Relaxed point defects in W2YTlO8 (C2/c)

Each is one defect in a periodic cell, named by the atoms that it adds and removes. Nearby atoms may have rearranged, and its site needn't be the most stable one. Unless it was free, the lattice is the bulk crystal's, which may come from another functional.

F in place of one O atom (FO63Tl8W16Y8, charge -1), loosely relaxed in r2SCAN+rVV10:
96
Lattice="-10.6129 0 -0.0318 -0.856 0 -11.3949 4.8784 -10.4303 -5.6816" pbc="T T T"
O -0.858 -9.537 -16.067
Y -2.499 -8.054 -15.673
O -4.111 -9.628 -15.333
O -0.198 -6.874 -14.969
O -6.711 -9.68 -14.528
O -3.33 -6.345 -14.414
O 1.186 -9.304 -14.092
O -6.033 -5.984 -13.933
O -1.917 -8.73 -13.501
O 1.975 -6.06 -13.16
W 2.583 -10.384 -12.907
W -2.772 -5.198 -12.925
Tl -4.927 -8.272 -12.801
Y 0.346 -7.623 -12.812
Tl 0.37 -3.038 -12.829
W -1.851 -10.389 -12.695
W -7.136 -5.203 -12.744
O -1.265 -6.043 -12.473
O 2.646 -8.731 -12.128
O -2.646 -3.558 -12.126
F -9.164 -0.748 -11.771
O -3.864 -5.985 -11.727
O -5.767 -4.101 -11.581
O -0.449 -9.325 -11.542
O -6.569 -6.341 -11.247
O -1.232 -1.134 -11.237
O -3.188 -9.712 -11.13
O -8.469 -4.454 -11.097
O 0.9 -6.855 -10.675
O -4.351 -1.698 -10.651
O -5.774 -9.576 -10.362
O -0.46 -4.366 -10.315
W -5.216 -5.237 -10.083
W -10.518 -0.016 -10.079
Y 3.228 -8.043 -9.951
Tl -2.057 -7.409 -10.007
Y -2.102 -2.825 -9.969
Tl -7.385 -2.097 -9.971
W 1.042 -5.226 -9.87
W -4.299 -0.045 -9.84
O 1.593 -9.472 -9.569
O -3.707 -4.393 -9.633
O -5.096 -6.876 -9.284
O -10.386 -1.674 -9.321
O -6.308 -4.452 -8.887
O -0.936 -9.714 -8.797
O 2.401 -6.337 -8.703
O -2.89 -1.126 -8.673
O -3.689 -9.261 -8.468
O -9.008 -4.091 -8.401
O -5.622 -0.714 -8.301
O -0.296 -5.977 -8.223
O 3.799 -8.749 -7.765
O -1.53 -3.567 -7.831
O -2.896 -6.063 -7.476
O -8.186 -0.893 -7.53
W -2.11 -10.268 -7.449
W -7.643 -5.192 -7.246
Tl 0.883 -8.289 -7.105
Y -4.511 -7.618 -7.133
Tl -4.546 -3.001 -7.15
Y -9.808 -2.381 -7.142
W 3.884 -10.401 -6.975
W -1.395 -5.202 -7.03
O -6.142 -6.055 -6.798
O -0.83 -0.891 -6.746
O -2.271 -8.756 -6.434
O -7.515 -3.559 -6.44
O 1.871 -5.969 -6.014
O -5.311 -9.318 -5.852
O -0.038 -4.094 -5.863
O -3.398 -0.721 -5.941
O -6.139 -1.145 -5.603
O -0.838 -6.34 -5.53
O 2.579 -9.729 -5.381
O -2.741 -4.457 -5.381
O -3.96 -6.882 -4.978
O -9.243 -1.693 -4.966
O -5.346 -4.395 -4.638
W -4.643 -0.103 -4.467
W 0.526 -5.235 -4.373
Tl -7.001 -7.392 -4.301
Y -6.952 -2.809 -4.295
Tl -1.612 -2.153 -4.261
W -3.837 -5.238 -4.189
W -9.171 -0.028 -4.187
O -8.584 -4.379 -3.954
O -4.711 -1.723 -3.6
O -0.572 -4.457 -3.175
O -7.78 -1.11 -3.011
O -3.276 -4.097 -2.694
O 0.123 -0.713 -2.532
O -6.415 -3.571 -2.15
O -2.461 -0.87 -1.807
Y -4.097 -2.389 -1.429
O -5.771 -0.945 -1.016

F in place of one O atom (FO63Tl8W16Y8, atomic moments summing to 0.9 μB), loosely relaxed in r2SCAN+rVV10:
96
Lattice="-10.6129 0 -0.0318 -0.856 0 -11.3949 4.8784 -10.4303 -5.6816" pbc="T T T"
O -0.87 -9.593 -16.034
Y -2.504 -8.056 -15.67
O -4.118 -9.639 -15.352
O -0.211 -6.885 -14.971
O -6.727 -9.656 -14.548
O -3.33 -6.346 -14.412
O 1.186 -9.308 -14.068
O -6.031 -5.98 -13.935
O -1.927 -8.759 -13.515
O 1.978 -6.058 -13.163
W 2.548 -10.405 -12.895
W -2.776 -5.195 -12.927
Tl -4.925 -8.264 -12.808
Y 0.344 -7.606 -12.81
Tl 0.379 -3.08 -12.827
W -1.819 -10.411 -12.713
W -7.132 -5.199 -12.743
O -1.269 -6.039 -12.47
O 2.66 -8.763 -12.112
O -2.658 -3.55 -12.131
F -9.162 -0.758 -11.804
O -3.868 -5.978 -11.729
O -5.771 -4.092 -11.577
O -0.459 -9.315 -11.547
O -6.569 -6.34 -11.251
O -1.239 -1.129 -11.229
O -3.168 -9.68 -11.097
O -8.47 -4.454 -11.097
O 0.919 -6.867 -10.671
O -4.355 -1.674 -10.66
O -5.773 -9.607 -10.348
O -0.461 -4.382 -10.32
W -5.22 -5.234 -10.084
W -10.537 -0.007 -10.075
Tl -2.071 -7.361 -10.001
Y -2.09 -2.838 -9.971
Tl -7.385 -2.113 -9.987
Y 3.241 -8.041 -9.949
W 1.046 -5.232 -9.87
W -4.259 -0.025 -9.866
O 1.601 -9.513 -9.591
O -3.707 -4.395 -9.63
O -5.109 -6.877 -9.288
O -10.391 -1.66 -9.31
O -6.311 -4.447 -8.888
O -0.959 -9.695 -8.811
O 2.403 -6.341 -8.697
O -2.889 -1.127 -8.687
O -3.714 -9.269 -8.441
O -9.009 -4.09 -8.409
O -5.598 -0.75 -8.253
O -0.294 -5.981 -8.222
O 3.81 -8.762 -7.78
O -1.515 -3.561 -7.826
O -2.896 -6.057 -7.481
O -8.196 -0.841 -7.506
W -2.128 -10.276 -7.438
W -7.648 -5.188 -7.246
Tl 0.874 -8.263 -7.111
Y -4.521 -7.606 -7.135
Tl -4.54 -3.069 -7.138
Y -9.809 -2.385 -7.148
W 3.923 -10.415 -7.002
W -1.392 -5.202 -7.029
O -6.142 -6.038 -6.793
O -0.836 -0.845 -6.765
O -2.253 -8.764 -6.429
O -7.535 -3.548 -6.446
O 1.871 -5.972 -6.015
O -3.424 -0.746 -5.971
O -5.313 -9.323 -5.868
O -0.036 -4.094 -5.86
O -6.148 -1.144 -5.578
O -0.836 -6.347 -5.536
O -2.737 -4.461 -5.383
O 2.594 -9.687 -5.345
O -3.959 -6.885 -4.976
O -9.255 -1.674 -4.989
O -5.342 -4.393 -4.641
W 0.522 -5.242 -4.373
W -4.684 -0.08 -4.439
Tl -6.975 -7.335 -4.29
Y -6.964 -2.824 -4.294
Tl -1.614 -2.177 -4.267
W -3.835 -5.239 -4.188
W -9.144 -0.018 -4.203
O -8.586 -4.391 -3.949
O -4.687 -1.7 -3.591
O -0.573 -4.459 -3.175
O -7.784 -1.114 -3.029
O -3.274 -4.094 -2.7
O 0.135 -0.757 -2.524
O -6.408 -3.567 -2.15
O -2.465 -0.825 -1.778
Y -4.083 -2.39 -1.426
O -5.764 -0.933 -1.038

F in place of one O atom (FO127Tl16W32Y16, charge +1), loosely relaxed in r2SCAN+rVV10:
192
Lattice="-10.6129 -10.4303 -0.0318 10.6129 -10.4303 0.0318 -9.7569 0 11.3631" pbc="T T T"
O -5.703 -6.339 0.141
O -0.388 -11.561 0.172
O 4.916 -6.345 0.173
O -0.394 -1.128 0.159
O 3.013 -14.883 0.332
O -2.295 -9.681 0.323
O 8.321 -9.673 0.349
O 3.014 -4.463 0.332
O 1.796 -17.306 0.729
O -3.515 -12.1 0.714
O 7.103 -12.098 0.748
O 1.8 -6.885 0.736
O -4.912 -9.607 1.04
O 0.413 -14.805 1.072
O 5.719 -9.605 1.093
O 0.41 -4.394 1.076
W -4.348 -15.67 1.307
W -9.652 -10.454 1.296
W 1.027 -10.486 1.26
W -4.347 -5.239 1.31
Tl -1.209 -17.795 1.423
Y -1.23 -13.287 1.412
Tl -6.534 -12.58 1.394
Y -6.531 -8.047 1.396
Y 4.118 -8.039 1.444
Tl -1.232 -7.293 1.387
Y -1.214 -2.837 1.42
W 1.915 -15.664 1.524
Tl 4.137 -12.599 1.453
W -3.415 -10.455 1.501
W 7.227 -10.454 1.545
W 1.918 -5.24 1.529
O -2.843 -14.821 1.768
O -8.146 -9.603 1.752
O 2.473 -9.604 1.78
O -2.838 -4.395 1.764
O -4.232 -17.313 2.105
O -9.532 -12.097 2.093
O 1.088 -12.067 2.145
O -4.23 -6.884 2.103
O -5.442 -14.886 2.503
O -10.747 -9.674 2.491
O -0.119 -9.659 2.531
O -5.44 -4.458 2.509
O -2.033 -11.552 2.683
O -7.345 -6.34 2.662
O 3.275 -6.344 2.703
O -2.035 -1.13 2.681
O -2.832 -19.736 3
O -8.137 -14.522 2.985
O 2.478 -14.515 3.012
O -2.833 -9.286 2.974
O 0.574 -16.4 3.17
O -4.722 -11.185 3.15
O 5.881 -11.191 3.191
O 0.577 -5.984 3.175
O -0.646 -13.98 3.566
O -5.939 -8.768 3.56
O 4.662 -8.763 3.594
O -0.644 -3.562 3.571
O -2.03 -16.472 3.912
O -7.323 -11.264 3.902
O 3.277 -11.257 3.932
W -1.285 -10.291 3.941
O -2.023 -6.067 3.911
W -12.09 -10.412 4.138
W -6.787 -5.196 4.149
W -6.776 -15.616 4.151
Tl -3.658 -13.545 4.248
Y -8.964 -12.812 4.245
Tl -8.967 -8.287 4.241
Y -3.651 -18.029 4.262
Y 1.692 -12.835 4.298
W -5.82 -10.412 4.348
Tl 1.751 -8.219 4.318
Y -3.667 -7.592 4.256
Tl -3.648 -3.072 4.263
W -0.524 -15.622 4.365
W 4.786 -10.411 4.386
W -0.522 -5.204 4.367
O -5.272 -16.467 4.602
O -10.584 -11.261 4.592
O 0.01 -11.288 4.621
O -5.282 -6.046 4.606
O -6.658 -13.974 4.948
O -11.971 -8.768 4.933
O -6.673 -3.551 4.948
O -1.356 -8.797 4.958
F -2.552 -11.18 5.244
O -7.872 -16.402 5.349
O -13.186 -11.192 5.333
O -7.885 -5.973 5.345
O -4.474 -19.738 5.52
O -9.782 -14.529 5.501
O 0.829 -14.518 5.537
O -4.45 -9.316 5.519
O -5.246 -11.553 5.844
O -10.581 -6.338 5.824
O -5.272 -1.128 5.841
O 0.038 -6.358 5.854
O -1.868 -14.882 6.01
O -7.156 -9.675 6.007
O 3.442 -9.672 6.033
O -1.864 -4.47 6.009
O -3.081 -17.308 6.41
O -8.381 -12.093 6.403
O 2.225 -12.099 6.431
O -3.078 -6.893 6.411
O -9.767 -9.601 6.745
O -4.468 -14.815 6.753
O 0.838 -9.605 6.763
O -4.467 -4.396 6.753
W -9.225 -15.672 6.991
W -14.529 -10.455 6.977
W -3.958 -10.427 7.037
W -9.228 -5.236 6.994
Tl -6.081 -17.792 7.11
Y -6.094 -13.272 7.103
Tl -11.404 -12.582 7.078
Tl -0.785 -12.575 7.136
Y -11.403 -8.05 7.081
Y -0.781 -8.056 7.128
Tl -6.11 -7.326 7.097
Y -6.09 -2.837 7.102
W -2.962 -15.665 7.206
W 2.344 -10.453 7.226
W -8.263 -10.45 7.197
W -2.961 -5.246 7.205
O -7.722 -14.817 7.448
O -13.024 -9.603 7.433
O -2.401 -9.646 7.412
O -7.721 -4.389 7.445
O -9.104 -17.316 7.786
O -14.411 -12.1 7.771
O -3.793 -12.082 7.795
O -9.109 -6.88 7.791
O -10.322 -14.893 8.185
O -15.626 -9.674 8.171
O -5.015 -9.638 8.244
O -10.323 -4.451 8.188
O -12.222 -6.339 8.342
O -6.902 -11.551 8.372
O -1.607 -6.35 8.379
O -6.916 -1.128 8.361
O -7.713 -19.737 8.679
O -13.019 -14.528 8.66
O -2.404 -14.514 8.694
O -7.71 -9.306 8.696
O -4.305 -16.401 8.853
O -9.61 -11.187 8.852
O 0.998 -11.193 8.868
O -4.306 -5.98 8.854
O -10.831 -8.769 9.245
O -5.518 -13.976 9.253
O -0.217 -8.767 9.268
O -5.519 -3.554 9.251
O -6.907 -16.471 9.594
O -12.216 -11.262 9.58
O -1.603 -11.258 9.611
O -6.907 -6.048 9.594
W -11.664 -15.628 9.832
W -16.971 -10.412 9.817
W -11.667 -5.19 9.829
Y -8.531 -18.028 9.941
Tl -8.539 -13.53 9.929
Y -13.846 -12.817 9.917
W -6.36 -10.408 9.86
Tl -13.85 -8.28 9.914
Y -8.534 -7.583 9.943
Tl -8.532 -3.07 9.943
W -5.402 -15.621 10.048
Y -3.22 -12.812 9.961
W -10.717 -10.41 10.036
Tl -3.2 -8.271 9.984
W -5.401 -5.196 10.046
W -0.095 -10.412 10.066
O -10.158 -16.474 10.286
O -15.465 -11.263 10.269
O -4.859 -11.258 10.308
O -10.162 -6.043 10.288
O -11.548 -13.983 10.627
O -16.853 -8.766 10.611
O -11.547 -3.549 10.629
O -6.247 -8.779 10.669
O -12.759 -16.406 11.032
O -18.067 -11.191 11.013
O -12.761 -5.974 11.025
O -7.468 -11.198 11.078
O -9.354 -19.737 11.2
O -14.661 -14.524 11.182
O -4.047 -14.518 11.219
O -9.352 -9.304 11.218

F in place of one O atom (FO63Tl8W16Y8, charge +1), loosely relaxed in HSE06:
96
Lattice="-10.6129 0 -0.0318 -0.856 0 -11.3949 4.8784 -10.4303 -5.6816" pbc="T T T"
O -0.862 -9.597 -16
W -5.687 -10.426 -15.747
Y -2.506 -8.064 -15.66
O -4.14 -9.637 -15.389
O -0.203 -6.876 -14.968
O -6.74 -9.649 -14.543
O -3.336 -6.345 -14.418
O 1.182 -9.317 -14.045
O -6.03 -5.964 -13.928
O -1.96 -8.79 -13.514
O 1.995 -6.052 -13.149
W 2.523 -10.413 -12.894
W -2.78 -5.2 -12.933
Tl -4.93 -8.26 -12.808
Y 0.36 -7.585 -12.812
Tl 0.355 -3.124 -12.825
W -1.827 -10.418 -12.712
W -7.122 -5.19 -12.741
O -1.282 -6.053 -12.485
O 2.658 -8.795 -12.086
O -2.651 -3.565 -12.131
O -3.869 -5.967 -11.738
O -5.774 -4.091 -11.579
O -0.471 -9.306 -11.543
O -6.563 -6.331 -11.249
O -1.232 -1.121 -11.218
O -3.165 -9.691 -11.064
O -8.469 -4.459 -11.088
O 0.924 -6.862 -10.664
O -4.378 -1.653 -10.663
O -5.764 -9.595 -10.334
O -0.446 -4.382 -10.307
W -5.224 -5.23 -10.088
Y 3.251 -8.027 -9.951
Tl -2.09 -7.302 -10.004
Y -2.084 -2.847 -9.97
Tl -7.393 -2.133 -9.973
W 1.054 -5.232 -9.866
W -4.246 -0.02 -9.867
O 1.59 -9.574 -9.62
O -3.719 -4.389 -9.645
O -5.104 -6.864 -9.289
O -10.386 -1.638 -9.304
O -0.991 -9.673 -8.869
O -6.311 -4.451 -8.897
O 2.401 -6.335 -8.7
O -2.896 -1.122 -8.699
O -3.697 -9.291 -8.412
O -9 -4.089 -8.407
O -0.288 -5.975 -8.215
O -5.602 -0.754 -8.209
O 3.797 -8.778 -7.789
O -1.521 -3.581 -7.826
W -2.141 -10.297 -7.465
O -2.876 -6.08 -7.465
O -8.197 -0.842 -7.477
W -7.652 -5.185 -7.25
Y -9.83 -2.389 -7.151
Tl 0.884 -8.228 -7.086
Y -4.535 -7.594 -7.137
Tl -4.523 -3.113 -7.142
W 3.94 -10.416 -7.003
W -1.383 -5.212 -7.026
O -6.154 -6.037 -6.808
O -0.872 -0.85 -6.779
O -2.204 -8.821 -6.436
O -7.525 -3.557 -6.446
O 1.874 -5.966 -6.024
O -3.463 -0.751 -5.989
O -5.315 -9.327 -5.877
O -0.042 -4.107 -5.866
O -0.826 -6.358 -5.534
O -6.135 -1.125 -5.528
O -2.732 -4.479 -5.378
O 2.593 -9.685 -5.332
O -3.966 -6.874 -4.982
O -9.283 -1.655 -4.995
O -5.315 -4.371 -4.625
W -4.708 -0.052 -4.459
W 0.516 -5.248 -4.378
Tl -6.967 -7.304 -4.286
Y -6.971 -2.856 -4.299
Tl -1.61 -2.19 -4.265
W -3.824 -5.242 -4.187
W -9.154 -0.021 -4.206
O -8.6 -4.39 -3.964
O -4.639 -1.618 -3.56
O -0.572 -4.474 -3.184
O -7.785 -1.119 -3.039
O -3.261 -4.096 -2.699
O 0.145 -0.748 -2.52
O -6.402 -3.565 -2.15
O -2.439 -0.836 -1.752
Y -4.043 -2.405 -1.415
O -5.74 -0.871 -1.109
F -8.285 -0.749 -0.489

F in place of one O atom (FO63Tl8W16Y8, atomic moments summing to 1 μB), loosely relaxed in HSE06:
96
Lattice="-10.6129 0 -0.0318 -0.856 0 -11.3949 4.8784 -10.4303 -5.6816" pbc="T T T"
O -0.854 -9.591 -16.015
Y -2.491 -8.059 -15.669
O -4.135 -9.61 -15.371
O -0.204 -6.868 -14.975
O -6.728 -9.673 -14.564
O -3.339 -6.344 -14.423
O 1.198 -9.313 -14.065
O -6.033 -5.976 -13.931
O -1.931 -8.773 -13.52
O 1.991 -6.074 -13.149
W 2.55 -10.412 -12.901
W -2.783 -5.2 -12.935
Tl -4.919 -8.277 -12.819
Y 0.335 -7.61 -12.814
Tl 0.38 -3.079 -12.825
W -1.798 -10.414 -12.711
W -7.131 -5.206 -12.744
O -1.286 -6.051 -12.491
O 2.686 -8.786 -12.115
O -2.654 -3.566 -12.134
F -9.178 -0.732 -11.815
O -3.872 -5.972 -11.742
O -0.467 -9.318 -11.562
O -5.778 -4.1 -11.586
O -6.567 -6.339 -11.248
O -1.238 -1.125 -11.219
O -3.163 -9.683 -11.06
O -8.471 -4.46 -11.094
O 0.893 -6.842 -10.684
O -4.365 -1.659 -10.667
O -5.761 -9.607 -10.327
O -0.447 -4.362 -10.308
W -5.227 -5.236 -10.092
W -10.535 -0.002 -10.087
Tl -2.058 -7.351 -10.009
Y -2.1 -2.844 -9.977
Tl -7.392 -2.105 -9.987
Y 3.238 -8.05 -9.95
W 1.046 -5.226 -9.873
W -4.25 -0.024 -9.866
O -3.726 -4.387 -9.651
O 1.575 -9.469 -9.607
O -5.1 -6.867 -9.29
O -10.355 -1.638 -9.313
O -6.312 -4.459 -8.9
O -0.963 -9.696 -8.795
O 2.392 -6.334 -8.709
O -2.896 -1.128 -8.695
O -3.711 -9.288 -8.408
O -9.004 -4.091 -8.408
O -0.296 -5.97 -8.219
O -5.594 -0.748 -8.244
O 3.798 -8.782 -7.788
O -1.534 -3.577 -7.834
W -2.109 -10.277 -7.467
O -2.881 -6.072 -7.466
O -8.186 -0.827 -7.478
W -7.658 -5.189 -7.256
Tl 0.892 -8.26 -7.119
Y -4.528 -7.6 -7.138
Tl -4.545 -3.084 -7.144
Y -9.795 -2.378 -7.149
W 3.925 -10.418 -6.999
W -1.39 -5.202 -7.03
O -6.162 -6.048 -6.814
O -0.841 -0.857 -6.79
O -7.53 -3.56 -6.454
O -2.213 -8.799 -6.427
O 1.867 -5.958 -6.027
O -3.413 -0.742 -5.982
O -5.327 -9.32 -5.878
O -0.044 -4.093 -5.87
O -6.15 -1.152 -5.578
O -0.833 -6.338 -5.533
O -2.741 -4.469 -5.38
O 2.594 -9.692 -5.337
O -3.97 -6.87 -4.986
O -9.264 -1.659 -4.986
O -5.33 -4.385 -4.63
W -4.66 -0.101 -4.461
W 0.516 -5.238 -4.381
Tl -6.973 -7.335 -4.291
Y -6.96 -2.828 -4.298
Tl -1.607 -2.18 -4.27
W -3.833 -5.239 -4.19
W -9.141 -0.02 -4.195
O -8.601 -4.38 -3.971
O -4.699 -1.694 -3.572
O -0.576 -4.467 -3.188
O -7.794 -1.119 -3.022
O -3.27 -4.098 -2.699
O 0.131 -0.759 -2.511
O -6.421 -3.586 -2.153
O -2.456 -0.835 -1.757
Y -4.084 -2.395 -1.428
O -5.789 -0.937 -1.045

F in place of one O atom (FO63Tl8W16Y8, charge -1), loosely relaxed in HSE06:
96
Lattice="-10.6129 0 -0.0318 -0.856 0 -11.3949 4.8784 -10.4303 -5.6816" pbc="T T T"
O -0.846 -9.549 -16.036
Y -2.499 -8.06 -15.676
O -4.134 -9.607 -15.351
O -0.186 -6.852 -14.968
O -6.718 -9.684 -14.552
O -3.336 -6.344 -14.422
O 1.198 -9.304 -14.082
O -6.034 -5.984 -13.926
O -1.938 -8.757 -13.52
O 1.989 -6.079 -13.14
W 2.568 -10.394 -12.9
W -2.782 -5.2 -12.93
Tl -4.925 -8.281 -12.807
Y 0.334 -7.623 -12.811
Tl 0.383 -3.053 -12.83
W -1.814 -10.401 -12.705
W -7.131 -5.214 -12.738
O -1.285 -6.056 -12.494
O 2.685 -8.755 -12.134
O -2.636 -3.575 -12.124
F -9.179 -0.742 -11.765
O -3.867 -5.977 -11.736
O -0.46 -9.333 -11.573
O -5.778 -4.105 -11.589
O -6.565 -6.341 -11.238
O -1.229 -1.133 -11.222
O -3.171 -9.701 -11.111
O -8.468 -4.457 -11.09
O 0.876 -6.824 -10.687
O -4.375 -1.67 -10.655
O -5.754 -9.585 -10.328
O -0.444 -4.342 -10.296
W -5.224 -5.238 -10.087
W -10.526 -0.011 -10.083
Tl -2.043 -7.403 -10.007
Y -2.107 -2.831 -9.969
Tl -7.376 -2.093 -9.979
Y 3.216 -8.06 -9.946
W 1.047 -5.217 -9.867
W -4.276 -0.032 -9.846
O -3.725 -4.379 -9.653
O 1.57 -9.418 -9.594
O -5.08 -6.859 -9.279
O -10.363 -1.646 -9.308
O -6.31 -4.464 -8.895
O -0.935 -9.744 -8.768
O 2.388 -6.33 -8.713
O -2.903 -1.127 -8.68
O -3.69 -9.259 -8.455
O -9 -4.089 -8.394
O -5.599 -0.718 -8.288
O -0.298 -5.966 -8.216
O 3.781 -8.779 -7.769
O -1.55 -3.581 -7.834
O -2.882 -6.072 -7.458
O -8.166 -0.878 -7.499
W -2.105 -10.271 -7.449
W -7.652 -5.195 -7.251
Tl 0.885 -8.294 -7.118
Y -4.507 -7.614 -7.132
Tl -4.55 -3.022 -7.144
Y -9.801 -2.367 -7.143
W 3.907 -10.415 -6.983
W -1.39 -5.2 -7.026
O -6.164 -6.073 -6.816
O -0.84 -0.888 -6.773
O -2.24 -8.766 -6.433
O -7.502 -3.576 -6.438
O 1.869 -5.957 -6.021
O -3.397 -0.705 -5.951
O -5.329 -9.319 -5.863
O -0.045 -4.092 -5.875
O -6.141 -1.154 -5.611
O -0.833 -6.332 -5.523
O -2.744 -4.463 -5.374
O 2.592 -9.726 -5.347
O -3.971 -6.868 -4.982
O -9.271 -1.66 -4.98
O -5.333 -4.394 -4.623
W -4.644 -0.117 -4.455
W 0.519 -5.228 -4.377
Tl -6.992 -7.371 -4.298
Y -6.943 -2.808 -4.293
Tl -1.623 -2.141 -4.263
W -3.832 -5.238 -4.183
W -9.138 -0.013 -4.196
O -8.603 -4.359 -3.974
O -4.712 -1.74 -3.602
O -0.575 -4.463 -3.182
O -7.79 -1.104 -3.033
O -3.273 -4.103 -2.688
O 0.136 -0.724 -2.506
O -6.433 -3.599 -2.154
O -2.453 -0.859 -1.773
Y -4.117 -2.379 -1.432
O -5.792 -0.978 -1.022
